Relaxed crystal structures

LaAuRuO4 (P21/m), relaxed in r2SCAN:
{"group": "P2_1/m", "cell": {"a": 3.926, "b": 3.856, "c": 13.634, "beta": 92.4}, "sites": [["La", "2e", 0.2359, 0.25, 0.3955], ["Au", "2e", 0.8703, 0.25, 0.0504], ["Ru", "2e", 0.2827, 0.25, 0.7379], ["O", "2e", 0.2616, 0.25, 0.5712], ["O", "2e", 0.2949, 0.25, 0.8715], ["O", "2e", 0.7189, 0.25, 0.282], ["O", "2e", 0.78, 0.25, 0.7134]]}

LaAuRuO4 (Pbcm), relaxed in r2SCAN:
{"group": "Pbcm", "cell": {"a": 12.75, "b": 5.627, "c": 5.692}, "sites": [["La", "4d", 0.3886, 0.5042, 0.25], ["Au", "4a", 0, 0, 0], ["Ru", "4d", 0.2599, 0.0004, 0.25], ["O", "4d", 0.1105, 0.0092, 0.25], ["O", "4d", 0.4252, 0.9898, 0.25], ["O", "4c", 0.281, 0.25, 0], ["O", "4c", 0.2757, 0.75, 0]]}

LaAuRuO4 (Pmc21), relaxed in r2SCAN:
{"group": "Pmc2_1", "cell": {"a": 3.767, "b": 9.258, "c": 5.853}, "sites": [["La", "2b", 0.5, 0.1961, 0.46], ["Au", "2a", 0, 0.5219, 0.2198], ["Ru", "2a", 0, 0.1426, 0.0038], ["O", "2b", 0.5, 0.1376, 0.0087], ["O", "2a", 0, 0.0425, 0.3207], ["O", "2a", 0, 0.3052, 0.2358], ["O", "2a", 0, 0.2584, 0.715]]}

LaAuRuO4 (Pmc21), relaxed in r2SCAN:
{"group": "Pmc2_1", "cell": {"a": 3.859, "b": 44.059, "c": 5.664}, "sites": [["Ru", "2a", 0, 0.0277, 0], ["O", "2b", 0.5, 0.0269, 0.0171], ["O", "2a", 0, 0.0112, 0.3428], ["O", "2a", 0, 0.0646, 0.1932], ["O", "2a", 0, 0.0511, 0.7275], ["La", "2b", 0.5, 0.051, 0.4473], ["Ru", "2b", 0.5, 0.1884, -0.0016], ["O", "2a", 0, 0.1876, 0.0169], ["O", "2b", 0.5, 0.1721, 0.342], ["O", "2b", 0.5, 0.2254, 0.1921], ["O", "2b", 0.5, 0.2112, 0.7237], ["La", "2a", 0, 0.2119, 0.4476], ["Ru", "2b", 0.5, 0.1331, 0.4995], ["O", "2a", 0, 0.134, 0.5169], ["O", "2b", 0.5, 0.1493, 0.8433], ["O", "2b", 0.5, 0.0962, 0.6925], ["O", "2b", 0.5, 0.1096, 0.2273], ["La", "2a", 0, 0.1098, 0.9468], ["Ru", "2a", 0, 0.3517, 0.0276], ["O", "2b", 0.5, 0.3513, 0.0337], ["O", "2a", 0, 0.3311, 0.3556], ["O", "2a", 0, 0.3852, 0.2578], ["O", "2a", 0, 0.3767, 0.7422], ["La", "2b", 0.5, 0.3629, 0.495], ["Ru", "2a", 0, 0.2927, 0.5268], ["O", "2b", 0.5, 0.2955, 0.5381], ["O", "2a", 0, 0.312, 0.8501], ["O", "2a", 0, 0.2568, 0.7191], ["O", "2a", 0, 0.2692, 0.2499], ["La", "2b", 0.5, 0.2721, 0.9751], ["Au", "2a", 0, 0.4327, 0.2315], ["Au", "2a", 0, 0.4281, 0.7371], ["Au", "2b", 0.5, 0.4639, 0.4927], ["Au", "2b", 0.5, 0.4644, 0.9786], ["Au", "2a", 0, 0.499, 0.2358]]}

LaAuRuO4 (P2/c), relaxed in r2SCAN:
{"group": "P2/c", "cell": {"a": 5.268, "b": 7.872, "c": 5.54, "beta": 99.11}, "sites": [["Ru", "2e", 0, 0.1085, 0.25], ["La", "2f", 0.5, 0.1817, 0.75], ["Au", "2c", 0, 0.5, 0], ["O", "4g", 0.2202, 0.9413, 0.4951], ["O", "4g", 0.1997, 0.288, 0.4352]]}

LaAuRuO4 (Pmc21), relaxed in r2SCAN:
{"group": "Pmc2_1", "cell": {"a": 3.854, "b": 44.579, "c": 5.696}, "sites": [["Ru", "2a", 0, 0.0289, 0.003], ["O", "2b", 0.5, 0.0269, 0.0198], ["O", "2a", 0, 0.0096, 0.3367], ["O", "2a", 0, 0.0634, 0.2074], ["O", "2a", 0, 0.0507, 0.7281], ["La", "2b", 0.5, 0.0452, 0.4645], ["Ru", "2b", 0.5, 0.1912, 0.1423], ["O", "2a", 0, 0.1891, 0.1256], ["O", "2b", 0.5, 0.1717, 0.809], ["O", "2b", 0.5, 0.2256, 0.9373], ["O", "2b", 0.5, 0.2129, 0.4175], ["La", "2a", 0, 0.207, 0.6807], ["Ru", "2b", 0.5, 0.1332, 0.642], ["O", "2a", 0, 0.1353, 0.6253], ["O", "2b", 0.5, 0.1526, 0.3087], ["O", "2b", 0.5, 0.0987, 0.4375], ["O", "2b", 0.5, 0.1114, 0.9169], ["La", "2a", 0, 0.117, 0.1803], ["Ru", "2a", 0, 0.354, 0.0082], ["O", "2b", 0.5, 0.3532, 0.0145], ["O", "2a", 0, 0.3332, 0.333], ["O", "2a", 0, 0.3867, 0.2408], ["O", "2a", 0, 0.3787, 0.7238], ["La", "2b", 0.5, 0.3643, 0.4773], ["Ru", "2a", 0, 0.2947, 0.5], ["O", "2b", 0.5, 0.298, 0.5135], ["O", "2a", 0, 0.3155, 0.8218], ["O", "2a", 0, 0.2606, 0.7047], ["O", "2a", 0, 0.2732, 0.2215], ["La", "2b", 0.5, 0.2794, 0.9614], ["Au", "2a", 0, 0.4337, 0.2133], ["Au", "2a", 0, 0.4293, 0.7188], ["Au", "2b", 0.5, 0.4644, 0.4745], ["Au", "2b", 0.5, 0.4649, 0.9601], ["Au", "2a", 0, 0.499, 0.2173]]}

LaAuRuO4 (Pmc21), relaxed in r2SCAN+U:
{"group": "Pmc2_1", "cell": {"a": 3.8, "b": 9.22, "c": 5.857}, "sites": [["La", "2b", 0.5, 0.1936, 0.46], ["Au", "2a", 0, 0.5222, 0.2193], ["Ru", "2a", 0, 0.1433, 0.0036], ["O", "2b", 0.5, 0.1347, 0.0116], ["O", "2a", 0, 0.042, 0.3191], ["O", "2a", 0, 0.3052, 0.2368], ["O", "2a", 0, 0.2576, 0.7134]]}

LaAuRuO4 (Pmc21), relaxed in r2SCAN+U:
{"group": "Pmc2_1", "cell": {"a": 3.875, "b": 43.848, "c": 5.68}, "sites": [["Ru", "2a", 0, 0.0279, 0], ["O", "2b", 0.5, 0.0268, 0.0201], ["O", "2a", 0, 0.0112, 0.3407], ["O", "2a", 0, 0.0647, 0.1927], ["O", "2a", 0, 0.0513, 0.7272], ["La", "2b", 0.5, 0.0507, 0.4475], ["Ru", "2b", 0.5, 0.189, -0.0014], ["O", "2a", 0, 0.1877, 0.02], ["O", "2b", 0.5, 0.1723, 0.3385], ["O", "2b", 0.5, 0.226, 0.1911], ["O", "2b", 0.5, 0.2116, 0.7223], ["La", "2a", 0, 0.2121, 0.4492], ["Ru", "2b", 0.5, 0.1332, 0.4995], ["O", "2a", 0, 0.1346, 0.5196], ["O", "2b", 0.5, 0.1499, 0.8397], ["O", "2b", 0.5, 0.0963, 0.6914], ["O", "2b", 0.5, 0.1098, 0.226], ["La", "2a", 0, 0.1103, 0.9476], ["Ru", "2a", 0, 0.3525, 0.0353], ["O", "2b", 0.5, 0.3519, 0.0429], ["O", "2a", 0, 0.3318, 0.3618], ["O", "2a", 0, 0.3862, 0.269], ["O", "2a", 0, 0.3778, 0.747], ["La", "2b", 0.5, 0.3632, 0.5038], ["Ru", "2a", 0, 0.2932, 0.5311], ["O", "2b", 0.5, 0.2965, 0.5438], ["O", "2a", 0, 0.3126, 0.8528], ["O", "2a", 0, 0.2573, 0.7225], ["O", "2a", 0, 0.2697, 0.2544], ["La", "2b", 0.5, 0.2733, 0.9797], ["Au", "2a", 0, 0.4334, 0.2398], ["Au", "2a", 0, 0.4286, 0.7462], ["Au", "2b", 0.5, 0.464, 0.5013], ["Au", "2b", 0.5, 0.4646, 0.9867], ["Au", "2a", 0, 0.4992, 0.2437]]}

LaAuRuO4 (Pbam), relaxed in r2SCAN:
{"group": "Pbam", "cell": {"a": 5.844, "b": 18.457, "c": 7.51}, "sites": [["La", "4g", 0.0001, 0.1614, 0], ["La", "4h", 0.0008, 0.1412, 0.5], ["Au", "8i", 0.2408, 0.4894, 0.2282], ["Ru", "8i", 0.0439, 0.6787, 0.2548], ["O", "4g", 0.0561, 0.6986, 0], ["O", "4h", 0.0438, 0.6642, 0.5], ["O", "8i", 0.1392, 0.2288, 0.2795], ["O", "8i", 0.2269, 0.0977, 0.2295], ["O", "8i", 0.2438, 0.3792, 0.2357]]}
